Relaxed structures: P4/nmm NaMgAs(001) on P63/mmc MoSe2(0001)

6 cells of NaMgAs(001) on 12 of MoSe2(0001), with [120] along [11-20]; the film is strained by +3.3% and −3.6% in the plane and +0.3% along its normal. The learned potential PET-MAD placed the film on the substrate, for up to three pairs of terminations. DFT then relaxed up to 6 Å on each side of the interface, with the rest of the substrate held and the rest of the film rigid, and the same atoms of each slab alone.

The interface (36 As, 36 Mg, 48 Mo, 36 Na and 96 Se atoms), relaxed in r2SCAN+rVV10:
252
Lattice="-9.9299 0 0 3.31 -11.466 0 0 0 60.48" pbc="T T F"
Se -4.96 -10.511 7.774
Se -1.65 -10.511 7.774
Se 1.66 -10.511 7.774
Se -6.615 -7.644 7.774
Se -3.305 -7.644 7.774
Se 0.005 -7.644 7.774
Se -8.27 -4.778 7.774
Se -4.96 -4.778 7.774
Se -1.65 -4.778 7.774
Se -6.615 -1.911 7.774
Se -3.305 -1.911 7.774
Se 0.005 -1.911 7.774
Mo -6.617 -9.556 9.429
Mo -3.307 -9.556 9.429
Mo 0.003 -9.556 9.429
Mo -4.962 -6.689 9.429
Mo -1.652 -6.689 9.429
Mo 1.658 -6.689 9.429
Mo -6.617 -3.823 9.429
Mo -3.307 -3.823 9.429
Mo 0.003 -3.823 9.429
Mo -8.272 -0.956 9.429
Mo -4.962 -0.956 9.429
Mo -1.652 -0.956 9.429
Se -4.962 -10.512 11.078
Se -1.653 -10.512 11.078
Se 1.657 -10.512 11.078
Se -6.618 -7.646 11.078
Se -3.308 -7.646 11.078
Se 0.002 -7.646 11.078
Se -8.273 -4.779 11.078
Se -4.962 -4.779 11.078
Se -1.653 -4.779 11.078
Se -6.617 -1.913 11.078
Se -3.307 -1.913 11.078
Se 0.002 -1.913 11.078
Se -6.62 -9.555 14.363
Se -3.31 -9.555 14.363
Se 0 -9.555 14.363
Se -4.965 -6.688 14.363
Se -1.655 -6.688 14.363
Se 1.655 -6.688 14.363
Se -6.62 -3.822 14.363
Se -3.31 -3.822 14.363
Se 0 -3.822 14.363
Se -8.275 -0.956 14.363
Se -4.965 -0.956 14.363
Se -1.655 -0.956 14.363
Mo -4.965 -10.51 16.022
Mo -1.655 -10.51 16.022
Mo 1.655 -10.51 16.022
Mo -6.62 -7.644 16.022
Mo -3.31 -7.644 16.022
Mo 0 -7.644 16.022
Mo -8.275 -4.777 16.022
Mo -4.965 -4.777 16.022
Mo -1.655 -4.777 16.022
Mo -6.62 -1.911 16.022
Mo -3.31 -1.911 16.022
Mo 0 -1.911 16.022
Se -6.62 -9.555 17.681
Se -3.31 -9.555 17.681
Se 0 -9.555 17.681
Se -4.965 -6.688 17.681
Se -1.655 -6.688 17.681
Se 1.655 -6.688 17.681
Se -6.62 -3.822 17.681
Se -3.31 -3.822 17.681
Se 0 -3.822 17.681
Se -8.275 -0.956 17.681
Se -4.965 -0.956 17.681
Se -1.655 -0.956 17.681
Se -4.965 -10.51 20.925
Se -1.655 -10.51 20.925
Se 1.655 -10.51 20.925
Se -6.62 -7.644 20.925
Se -3.31 -7.644 20.925
Se 0 -7.644 20.925
Se -8.275 -4.777 20.925
Se -4.965 -4.777 20.925
Se -1.655 -4.777 20.925
Se -6.62 -1.911 20.925
Se -3.31 -1.911 20.925
Se 0 -1.911 20.925
Mo -6.62 -9.555 22.585
Mo -3.31 -9.555 22.585
Mo 0 -9.555 22.585
Mo -4.965 -6.688 22.585
Mo -1.655 -6.688 22.585
Mo 1.655 -6.688 22.585
Mo -6.62 -3.822 22.585
Mo -3.31 -3.822 22.585
Mo 0 -3.822 22.585
Mo -8.275 -0.956 22.585
Mo -4.965 -0.956 22.585
Mo -1.655 -0.956 22.585
Se -4.965 -10.51 24.244
Se -1.655 -10.51 24.244
Se 1.655 -10.51 24.244
Se -6.62 -7.644 24.244
Se -3.31 -7.644 24.244
Se 0 -7.644 24.244
Se -8.275 -4.777 24.244
Se -4.965 -4.777 24.244
Se -1.655 -4.777 24.244
Se -6.62 -1.911 24.244
Se -3.31 -1.911 24.244
Se 0 -1.911 24.244
Se -6.622 -9.556 27.482
Se -3.308 -9.56 27.474
Se 0 -9.558 27.474
Se -4.958 -6.7 27.481
Se -1.65 -6.698 27.48
Se 1.661 -6.7 27.481
Se -6.611 -3.836 27.476
Se -3.304 -3.834 27.473
Se 0.005 -3.833 27.46
Se -8.272 -0.96 27.452
Se -4.961 -0.96 27.47
Se -1.659 -0.957 27.474
Mo -4.962 -10.528 29.123
Mo -1.654 -10.514 29.129
Mo 1.647 -10.51 29.138
Mo -3.305 -7.654 29.138
Mo 0.002 -7.654 29.136
Mo -6.611 -7.646 29.145
Mo -8.28 -4.784 29.128
Mo -4.949 -4.793 29.136
Mo -1.643 -4.78 29.128
Mo -6.626 -1.909 29.119
Mo -3.312 -1.925 29.131
Mo 0.012 -1.92 29.111
Se -6.619 -9.568 30.785
Se -3.314 -9.569 30.794
Se -0.004 -9.564 30.801
Se -4.952 -6.699 30.806
Se -1.652 -6.688 30.799
Se 1.661 -6.688 30.793
Se -6.614 -3.824 30.768
Se -3.295 -3.83 30.792
Se 0.006 -3.819 30.787
Se -8.275 -0.968 30.782
Se -4.97 -0.969 30.779
Se -1.651 -0.965 30.77
Na -1.699 -11.164 33.533
Na -5.496 -9.269 33.545
Na 0.373 -7.436 33.502
Na -3.43 -5.506 33.493
Na -7.364 -3.583 33.596
Na -1.209 -1.694 33.604
As 1.272 -10.268 34.577
As -2.579 -8.349 34.584
As -6.441 -6.44 34.568
As -0.378 -4.538 34.588
As -4.232 -2.616 34.572
As -8.099 -0.704 34.589
Mg 3.207 -11.213 36.143
Mg -3.683 -10.264 36.131
Mg 2.381 -8.352 36.097
Mg -1.48 -6.441 36.128
Mg 1.557 -5.495 36.147
Mg -5.335 -4.529 36.105
Mg -2.313 -3.579 36.15
Mg 0.727 -2.618 36.139
Mg -6.161 -1.661 36.14
Mg -3.138 -0.708 36.123
Mg -0.647 -9.308 36.157
Mg -4.515 -7.39 36.151
As -1.755 -11.218 37.69
As -5.621 -9.302 37.68
As 0.456 -7.399 37.685
As -3.413 -5.485 37.688
As -7.265 -3.578 37.678
As -1.206 -1.662 37.685
Na 1.28 -10.263 38.733
Na -2.582 -8.352 38.733
Na -6.443 -6.441 38.733
Na -0.375 -4.53 38.733
Na -4.237 -2.619 38.733
Na -8.098 -0.708 38.733
Na -1.754 -11.217 40.644
Na -5.616 -9.306 40.644
Na 0.453 -7.395 40.644
Na -3.409 -5.484 40.644
Na -7.271 -3.573 40.644
Na -1.202 -1.662 40.644
As 1.281 -10.263 41.697
As -2.58 -8.352 41.697
As -6.442 -6.441 41.697
As -0.374 -4.53 41.697
As -4.235 -2.619 41.697
As -8.097 -0.708 41.697
Mg 3.21 -11.217 43.248
Mg -3.686 -10.261 43.238
Mg -0.651 -9.306 43.248
Mg 2.383 -8.35 43.238
Mg -4.513 -7.395 43.248
Mg -1.479 -6.439 43.238
Mg 1.555 -5.484 43.248
Mg -5.341 -4.528 43.238
Mg -2.306 -3.573 43.248
Mg 0.728 -2.617 43.238
Mg -6.168 -1.662 43.248
Mg -3.134 -0.706 43.238
As -1.755 -11.219 44.787
As -5.616 -9.308 44.787
As 0.452 -7.397 44.787
As -3.41 -5.486 44.787
As -7.271 -3.574 44.787
As -1.203 -1.663 44.787
Na 1.28 -10.263 45.84
Na -2.582 -8.352 45.84
Na -6.443 -6.441 45.84
Na -0.375 -4.53 45.84
Na -4.237 -2.619 45.84
Na -8.098 -0.708 45.84
Na -1.754 -11.217 47.751
Na -5.616 -9.306 47.751
Na 0.453 -7.395 47.751
Na -3.409 -5.484 47.751
Na -7.271 -3.573 47.751
Na -1.202 -1.662 47.751
As 1.272 -10.263 48.768
As -2.59 -8.352 48.768
As -6.451 -6.441 48.768
As -0.383 -4.53 48.768
As -4.245 -2.619 48.768
As -8.106 -0.708 48.768
Mg 3.196 -11.219 50.309
Mg -3.697 -10.262 50.296
Mg -0.665 -9.308 50.309
Mg 2.371 -8.351 50.296
Mg -4.527 -7.397 50.309
Mg -1.491 -6.44 50.296
Mg 1.541 -5.486 50.309
Mg -5.352 -4.529 50.296
Mg -2.321 -3.575 50.309
Mg 0.716 -2.618 50.296
Mg -6.182 -1.664 50.309
Mg -3.146 -0.707 50.296
As -1.768 -11.218 51.862
As -5.63 -9.307 51.862
As 0.438 -7.396 51.862
As -3.423 -5.485 51.862
As -7.285 -3.574 51.862
As -1.217 -1.663 51.862
Na 1.269 -10.258 52.791
Na -2.592 -8.347 52.791
Na -6.454 -6.436 52.791
Na -0.385 -4.525 52.791
Na -4.247 -2.614 52.791
Na -8.109 -0.703 52.791

The strained slab of P4/nmm NaMgAs(001) alone (36 As, 36 Mg and 36 Na atoms), relaxed in r2SCAN+rVV10:
108
Lattice="-9.9299 0 0 3.31 -11.466 0 0 0 33.6" pbc="T T F"
Na -1.75 -11.218 7.192
Na -5.611 -9.307 7.192
Na 0.457 -7.396 7.192
Na -3.405 -5.485 7.192
Na -7.266 -3.574 7.192
Na -1.198 -1.663 7.192
As 1.284 -10.264 8.133
As -2.578 -8.354 8.133
As -6.439 -6.442 8.133
As -0.371 -4.532 8.133
As -4.233 -2.62 8.133
As -8.094 -0.71 8.133
Mg 3.215 -11.22 9.711
Mg -3.681 -10.265 9.694
Mg -0.647 -9.309 9.711
Mg 2.388 -8.354 9.694
Mg -4.508 -7.398 9.711
Mg -1.474 -6.443 9.694
Mg 1.56 -5.487 9.711
Mg -5.336 -4.532 9.694
Mg -2.302 -3.576 9.711
Mg 0.733 -2.621 9.694
Mg -6.163 -1.665 9.711
Mg -3.129 -0.71 9.694
As -1.75 -11.22 11.242
As -5.612 -9.309 11.242
As 0.457 -7.398 11.242
As -3.405 -5.487 11.242
As -7.266 -3.576 11.242
As -1.198 -1.665 11.242
Na 1.286 -10.265 12.286
Na -2.575 -8.354 12.286
Na -6.437 -6.443 12.286
Na -0.369 -4.532 12.286
Na -4.23 -2.621 12.286
Na -8.092 -0.71 12.286
Na -1.748 -11.22 14.197
Na -5.61 -9.309 14.197
Na 0.459 -7.398 14.197
Na -3.403 -5.487 14.197
Na -7.265 -3.576 14.197
Na -1.196 -1.665 14.197
As 1.288 -10.265 15.25
As -2.574 -8.354 15.25
As -6.436 -6.443 15.25
As -0.367 -4.532 15.25
As -4.229 -2.621 15.25
As -8.091 -0.71 15.25
Mg 3.217 -11.22 16.8
Mg -3.679 -10.264 16.79
Mg -0.645 -9.309 16.8
Mg 2.389 -8.353 16.79
Mg -4.507 -7.398 16.8
Mg -1.473 -6.442 16.79
Mg 1.562 -5.487 16.8
Mg -5.334 -4.531 16.79
Mg -2.3 -3.576 16.8
Mg 0.734 -2.62 16.79
Mg -6.162 -1.665 16.8
Mg -3.128 -0.709 16.79
As -1.748 -11.221 18.339
As -5.61 -9.31 18.339
As 0.458 -7.399 18.339
As -3.403 -5.488 18.339
As -7.265 -3.577 18.339
As -1.197 -1.666 18.339
Na 1.286 -10.265 19.392
Na -2.575 -8.354 19.392
Na -6.437 -6.443 19.392
Na -0.369 -4.532 19.392
Na -4.23 -2.621 19.392
Na -8.092 -0.71 19.392
Na -1.748 -11.22 21.303
Na -5.61 -9.309 21.303
Na 0.459 -7.398 21.303
Na -3.403 -5.487 21.303
Na -7.265 -3.576 21.303
Na -1.196 -1.665 21.303
As 1.278 -10.265 22.321
As -2.583 -8.354 22.321
As -6.445 -6.443 22.321
As -0.377 -4.532 22.321
As -4.238 -2.621 22.321
As -8.1 -0.71 22.321
Mg -3.691 -10.264 23.848
Mg 2.377 -8.353 23.848
Mg -1.485 -6.442 23.848
Mg -5.346 -4.531 23.848
Mg 0.722 -2.62 23.848
Mg -3.139 -0.709 23.848
Mg 3.202 -11.221 23.862
Mg -0.659 -9.31 23.862
Mg -4.521 -7.399 23.862
Mg 1.547 -5.488 23.862
Mg -2.314 -3.577 23.862
Mg -6.176 -1.666 23.862
As -1.762 -11.22 25.415
As -5.624 -9.309 25.415
As 0.445 -7.398 25.415
As -3.417 -5.487 25.415
As -7.279 -3.576 25.415
As -1.21 -1.665 25.415
Na 1.276 -10.261 26.344
Na -2.586 -8.35 26.344
Na -6.448 -6.439 26.344
Na -0.379 -4.528 26.344
Na -4.241 -2.617 26.344
Na -8.103 -0.706 26.344
